Crystal record: Ti6SnGeN2 (Amm2)

Ti6SnGeN2 was built from Ti3GeN (Cmcm; itself a constructed crystal) by making a 1 + 1 superlattice of Ge and Sn (001) planes (on the ordered crystal's own axes).

We optimised the atoms and lattice with plane-wave r2SCAN in our DFT code, keeping the symmetry. For comparison we relaxed it with the hybrid HSE06 (our DFT code) and PBEsol (our DFT code).

Computing times, on virtual CPUs of a shared AMD EPYC server
Method | k-points | One run
r2SCAN (our DFT code) | 9×9×4 | 98 s on 1 CPU
r2SCAN (GPAW) | 9×9×4 | not given
PBEsol (our DFT code) | 9×9×4 | 71 s on 1 CPU
OFR2 (VASP) | 9×9×4 | not given
r2SCAN+SOC (our DFT code) | 9×9×4 | 2 min on 2 CPUs
HISS+SOC (our DFT code) | 9×9×4 | 6.6 min on 16 CPUs
HSE06 (our DFT code) | 9×9×4 | 72 s on 8 CPUs
One run is the wall time to compute the 10-atom cell from scratch, at fixed geometry with those k-points, plus any analysis of its bands, orbitals and charges, which differs between methods.

HSE06 tends to make a metal's bands too wide and its moments too large, so a GGA is often nearer to measurement. The density of states is a broadened average over interpolated bands, and can be 20% or more from the value at the Fermi level itself.

The crystal is orthorhombic (Amm2). Its primitive cell in POSCAR format:
Ti6SnGeN2
1.0
0.9183 -3.0237 0
-5.654 -0.0658 0
0 0 -8.2421
N Ti Sn Ge
2 6 1 1
Direct
0.0023 0.0046 0.0042
0.0023 0.0046 0.4958
0.0323 0.0646 0.75
0.952 0.904 0.25
0.3809 0.7618 0.969
0.6234 0.2468 0.0525
0.6234 0.2468 0.4475
0.3809 0.7618 0.531
0.7464 0.4929 0.75
0.256 0.512 0.25

Property | r2SCAN | HSE06 | PBEsol
Formation energy (eV/atom) | −1.163 | −1.133 | −1.186
Volume per atom (Å³) | 14.14 | 13.94 | 13.85
Bulk modulus (GPa) | n/a | n/a | 163
Density of states within 0.4 eV of E_F (states/eV per atom) | 0.59 | 0.43 | 0.61
Shear modulus (GPa) | n/a | n/a | 84
Debye temperature from elasticity (K) | n/a | n/a | 514

It has no band gap in r2SCAN, and the states at the Fermi level are mainly Ti d. It has none in HISS+SOC or HSE06 either. The machine-learned potential SevenNet-0 disagrees on the shear modulus, giving 51 GPa.

At 0 K, PBEsol finds no imaginary vibration at the zone centre.